Relaxed structures from a DFT study of the C11b MoSi2(110) / 2.8 F atoms per nm² / C11b MoSi2(110) junction

They can include metastable forms and reference structures, such as a clean host or a free molecule. Learned potentials proposed many of the starting structures, and made any amorphous part.

One of the parted halves (16 Mo and 32 Si atoms), relaxed in r2SCAN with the first 24 atoms held:
48
Lattice="9.0348 0 0 4.4962 7.8366 0 0 0 34" pbc="T T F"
Si 1.114 0.645 6.5
Si 5.632 0.645 6.5
Mo 3.383 1.959 6.5
Mo 7.9 1.959 6.5
Si 5.651 3.273 6.5
Si 10.169 3.273 6.5
Si 3.362 4.564 6.5
Si 7.88 4.564 6.5
Mo 5.631 5.877 6.5
Mo 10.148 5.877 6.5
Si 7.899 7.191 6.5
Si 12.417 7.191 6.5
Mo 0 0 8.764
Mo 4.517 0 8.764
Si 2.268 1.314 8.764
Si 6.786 1.314 8.764
Si 4.497 2.604 8.764
Si 9.014 2.604 8.764
Mo 2.248 3.918 8.764
Mo 6.765 3.918 8.764
Si 4.517 5.232 8.764
Si 9.034 5.232 8.764
Si 6.745 6.523 8.764
Si 11.262 6.523 8.764
Si 5.63 0.644 11.05
Mo 3.382 1.959 11.005
Mo 7.9 1.96 11.004
Mo 5.631 5.877 11.005
Mo 10.148 5.877 11.004
Si 12.418 7.192 11.05
Si 1.112 0.644 11.05
Si 5.652 3.274 11.05
Si 10.17 3.274 11.05
Si 3.361 4.563 11.05
Si 7.878 4.563 11.05
Si 7.901 7.192 11.05
Mo -0.001 0 13.197
Mo 4.518 0 13.196
Mo 6.765 3.918 13.197
Mo 11.282 3.919 13.197
Si 2.283 1.323 13.287
Si 6.799 1.322 13.284
Si 4.482 2.596 13.286
Si 9 2.596 13.286
Si 4.531 5.24 13.285
Si 9.048 5.241 13.285
Si 6.73 6.515 13.286
Si 11.249 6.515 13.285

One of the parted halves (2 F, 23 Mo and 46 Si atoms), relaxed in r2SCAN with the first 24 atoms held:
71
Lattice="9.0348 0 0 4.4962 7.8366 0 0 0 34" pbc="T T F"
Si 1.113 0.645 24.561
Si 5.63 0.645 24.561
Mo 3.381 1.958 24.561
Mo 7.899 1.958 24.561
Si 5.65 3.272 24.561
Si 10.167 3.272 24.561
Si 3.361 4.563 24.561
Si 7.878 4.563 24.561
Mo 5.629 5.877 24.561
Mo 10.147 5.877 24.561
Si 7.898 7.19 24.561
Si 12.415 7.19 24.561
Si 2.267 1.313 26.825
Si 6.784 1.313 26.825
Si 4.496 2.604 26.825
Si 9.013 2.604 26.825
Mo 6.764 3.917 26.825
Mo 11.281 3.917 26.825
Si 4.515 5.231 26.825
Si 9.033 5.231 26.825
Si 6.744 6.522 26.825
Si 11.261 6.522 26.825
Mo 9.012 7.836 26.825
Mo 13.53 7.836 26.825
F 5.055 4.047 14.423
F 2.023 0.126 14.544
Si 10.232 3.268 15.546
Si 8.074 4.503 15.492
Si 12.276 7.275 15.47
Si 5.54 0.595 15.55
Si 0.98 0.81 15.621
Mo 7.872 1.968 15.62
Si 5.684 3.154 15.631
Mo 10.204 5.834 15.592
Mo 3.375 1.963 15.66
Si 2.286 1.253 17.743
Si 6.758 1.297 17.749
Si 4.471 2.663 17.746
Si 9.015 5.27 17.716
Si 11.29 6.484 17.721
Mo 4.514 0.002 17.818
Si 9.026 2.632 17.759
Mo 2.253 3.902 17.828
Mo 6.763 3.936 17.799
Si 4.534 5.254 17.797
Si 6.735 6.494 17.797
Mo 4.5 7.826 17.787
Si 1.119 0.648 20.025
Si 5.625 0.641 20.004
Mo 7.899 1.958 20.031
Si 5.645 3.272 20.025
Si 10.173 3.274 20.011
Si 3.366 4.566 20.037
Si 7.893 4.57 20.029
Si 7.895 7.189 20.037
Si 12.403 7.184 20.028
Mo 3.383 1.957 20.054
Mo 5.63 5.88 20.063
Mo 10.148 5.876 20.05
Mo 4.517 0 22.309
Mo 9.032 0.001 22.311
Si 2.263 1.312 22.292
Si 6.781 1.312 22.283
Si 4.501 2.605 22.291
Si 9.016 2.605 22.283
Mo 6.766 3.917 22.311
Mo 11.281 3.918 22.309
Si 4.512 5.229 22.298
Si 9.03 5.229 22.292
Si 6.747 6.525 22.298
Si 11.264 6.525 22.291

One of the parted halves (1 F, 19 Mo and 39 Si atoms), relaxed in r2SCAN with the first 24 atoms held:
59
Lattice="9.0348 0 0 4.4962 7.8366 0 0 0 34" pbc="T T F"
Si 1.114 0.645 6.5
Si 5.632 0.645 6.5
Mo 3.383 1.959 6.5
Mo 7.9 1.959 6.5
Si 5.651 3.273 6.5
Si 10.169 3.273 6.5
Si 3.362 4.564 6.5
Si 7.88 4.564 6.5
Mo 5.631 5.877 6.5
Mo 10.148 5.877 6.5
Si 7.899 7.191 6.5
Si 12.417 7.191 6.5
Mo 0 0 8.764
Mo 4.517 0 8.764
Si 2.268 1.314 8.764
Si 6.786 1.314 8.764
Si 4.497 2.604 8.764
Si 9.014 2.604 8.764
Mo 2.248 3.918 8.764
Mo 6.765 3.918 8.764
Si 4.517 5.232 8.764
Si 9.034 5.232 8.764
Si 6.745 6.523 8.764
Si 11.262 6.523 8.764
Si 5.63 0.645 11.047
Si 1.128 0.653 11.029
Mo 3.379 1.97 11.007
Mo 7.904 1.965 11.029
Si 5.642 3.273 11.025
Si 10.17 3.275 11.035
Si 7.89 4.568 11.038
Mo 5.641 5.876 11.003
Mo 10.154 5.869 11.006
Si 7.895 7.187 11.013
Si 12.418 7.183 11.029
Si 3.381 4.575 11.063
Mo 4.528 0.004 13.213
Si 6.738 6.532 13.247
Mo 4.515 7.83 13.248
Si 2.289 1.267 13.346
Si 6.778 1.289 13.301
Si 4.485 2.6 13.29
Si 9.039 2.593 13.311
Mo 2.262 3.933 13.284
Mo 6.764 3.932 13.284
Si 9.001 5.273 13.335
Si 11.252 6.52 13.281
Si 4.57 5.258 13.438
Mo 7.882 1.877 15.442
Mo 10.156 5.842 15.446
Si 12.405 7.143 15.431
Si 5.557 0.558 15.503
Mo 3.359 1.994 15.473
Si 5.672 3.085 15.49
Si 7.959 4.321 15.455
Si 3.324 4.566 15.512
Si 1.126 0.739 15.568
Si 10.178 3.276 15.597
F 7.929 5.573 16.538

One of the parted halves (1 F, 20 Mo and 39 Si atoms), relaxed in r2SCAN with the first 24 atoms held:
60
Lattice="9.0348 0 0 4.4962 7.8366 0 0 0 34" pbc="T T F"
Si 1.113 0.645 24.561
Si 5.63 0.645 24.561
Mo 3.381 1.958 24.561
Mo 7.899 1.958 24.561
Si 5.65 3.272 24.561
Si 10.167 3.272 24.561
Si 3.361 4.563 24.561
Si 7.878 4.563 24.561
Mo 5.629 5.877 24.561
Mo 10.147 5.877 24.561
Si 7.898 7.19 24.561
Si 12.415 7.19 24.561
Si 2.267 1.313 26.825
Si 6.784 1.313 26.825
Si 4.496 2.604 26.825
Si 9.013 2.604 26.825
Mo 6.764 3.917 26.825
Mo 11.281 3.917 26.825
Si 4.515 5.231 26.825
Si 9.033 5.231 26.825
Si 6.744 6.522 26.825
Si 11.261 6.522 26.825
Mo 9.012 7.836 26.825
Mo 13.53 7.836 26.825
F 10.309 6.574 16.413
Si 6.686 6.53 17.748
Mo 4.485 0.048 17.822
Si 2.229 1.253 17.844
Si 6.812 1.345 17.843
Si 9.021 2.571 17.776
Si 4.531 5.232 17.775
Si 11.296 6.441 17.838
Si 4.527 2.598 17.852
Mo 2.303 3.812 17.85
Mo 6.782 3.923 17.868
Mo 13.489 7.824 17.914
Si 1.114 0.645 20.042
Si 5.615 0.651 20.005
Si 5.666 3.284 20.024
Si 10.153 3.295 19.98
Si 3.366 4.55 20.005
Si 7.909 4.578 19.967
Si 7.908 7.167 19.966
Mo 3.38 1.959 20.084
Mo 7.9 1.952 20.082
Mo 5.621 5.882 20.067
Mo 10.173 5.895 20.075
Si 12.408 7.194 20.063
Mo 0.001 -0.001 22.326
Si 2.262 1.309 22.297
Si 6.774 1.308 22.297
Si 4.502 2.608 22.292
Si 9.027 2.614 22.289
Mo 2.247 3.916 22.32
Mo 6.77 3.922 22.308
Si 4.506 5.225 22.294
Si 9.027 5.228 22.286
Si 6.758 6.527 22.281
Si 11.259 6.518 22.273
Mo 9.01 7.835 22.317

One of the parted halves (2 F, 19 Mo and 38 Si atoms), relaxed in r2SCAN with the first 24 atoms held:
59
Lattice="9.0348 0 0 4.4962 7.8366 0 0 0 34" pbc="T T F"
Si 1.114 0.645 6.5
Si 5.632 0.645 6.5
Mo 3.383 1.959 6.5
Mo 7.9 1.959 6.5
Si 5.651 3.273 6.5
Si 10.169 3.273 6.5
Si 3.362 4.564 6.5
Si 7.88 4.564 6.5
Mo 5.631 5.877 6.5
Mo 10.148 5.877 6.5
Si 7.899 7.191 6.5
Si 12.417 7.191 6.5
Mo 0 0 8.764
Mo 4.517 0 8.764
Si 2.268 1.314 8.764
Si 6.786 1.314 8.764
Si 4.497 2.604 8.764
Si 9.014 2.604 8.764
Mo 2.248 3.918 8.764
Mo 6.765 3.918 8.764
Si 4.517 5.232 8.764
Si 9.034 5.232 8.764
Si 6.745 6.523 8.764
Si 11.262 6.523 8.764
Mo 3.385 1.959 11.002
Mo 7.902 1.956 11.03
Si 5.64 3.269 11.03
Si 3.365 4.562 11.025
Si 7.896 4.572 11.026
Mo 5.63 5.883 10.999
Mo 10.149 5.877 11.01
Si 7.895 7.194 11.016
Si 12.404 7.185 11.036
Si 5.624 0.64 11.056
Si 1.127 0.652 11.05
Si 10.176 3.274 11.057
Mo 4.502 0.013 13.241
Mo 2.256 3.896 13.246
Mo 6.763 3.944 13.246
Si 6.738 6.516 13.241
Si 6.751 1.3 13.292
Si 4.48 2.648 13.321
Si 9.02 2.617 13.29
Si 4.53 5.243 13.257
Si 9.007 5.267 13.339
Si 11.285 6.475 13.342
Mo 4.511 7.816 13.293
Si 2.303 1.281 13.396
Si 5.543 0.596 15.444
Mo 7.842 1.965 15.413
Si 5.683 3.293 15.422
Si 0.948 0.783 15.485
Si 10.14 3.286 15.464
Mo 10.177 5.827 15.462
Mo 3.477 2.123 15.622
Si 7.937 4.538 15.573
Si 12.264 7.261 15.571
F 1.924 0.049 16.548
F 3.554 2.237 17.516

One of the parted halves (20 Mo and 40 Si atoms), relaxed in r2SCAN with the first 24 atoms held:
60
Lattice="9.0348 0 0 4.4962 7.8366 0 0 0 34" pbc="T T F"
Si 1.113 0.645 24.561
Si 5.63 0.645 24.561
Mo 3.381 1.958 24.561
Mo 7.899 1.958 24.561
Si 5.65 3.272 24.561
Si 10.167 3.272 24.561
Si 3.361 4.563 24.561
Si 7.878 4.563 24.561
Mo 5.629 5.877 24.561
Mo 10.147 5.877 24.561
Si 7.898 7.19 24.561
Si 12.415 7.19 24.561
Si 2.267 1.313 26.825
Si 6.784 1.313 26.825
Si 4.496 2.604 26.825
Si 9.013 2.604 26.825
Mo 6.764 3.917 26.825
Mo 11.281 3.917 26.825
Si 4.515 5.231 26.825
Si 9.033 5.231 26.825
Si 6.744 6.522 26.825
Si 11.261 6.522 26.825
Mo 9.012 7.836 26.825
Mo 13.53 7.836 26.825
Si 2.277 1.323 17.779
Si 6.795 1.322 17.778
Si 4.48 2.598 17.779
Si 8.997 2.598 17.778
Si 4.525 5.24 17.779
Si 9.043 5.241 17.779
Si 6.728 6.516 17.779
Si 11.246 6.517 17.779
Mo 4.513 0.001 17.867
Mo 9.03 0.001 17.866
Mo 6.761 3.92 17.867
Mo 11.279 3.92 17.867
Si 1.108 0.645 20.014
Si 5.625 0.645 20.014
Si 5.651 3.276 20.014
Si 10.168 3.276 20.014
Si 3.355 4.563 20.014
Si 7.873 4.563 20.014
Si 7.899 7.194 20.015
Si 12.416 7.194 20.015
Mo 3.379 1.96 20.059
Mo 7.897 1.96 20.059
Mo 5.627 5.879 20.06
Mo 10.145 5.878 20.06
Mo 4.515 0 22.309
Mo 9.032 0 22.309
Si 2.26 1.31 22.294
Si 6.777 1.31 22.294
Si 4.501 2.608 22.294
Si 9.018 2.608 22.294
Mo 6.763 3.918 22.309
Mo 11.28 3.918 22.309
Si 4.508 5.229 22.294
Si 9.025 5.228 22.294
Si 6.749 6.527 22.294
Si 11.266 6.527 22.294
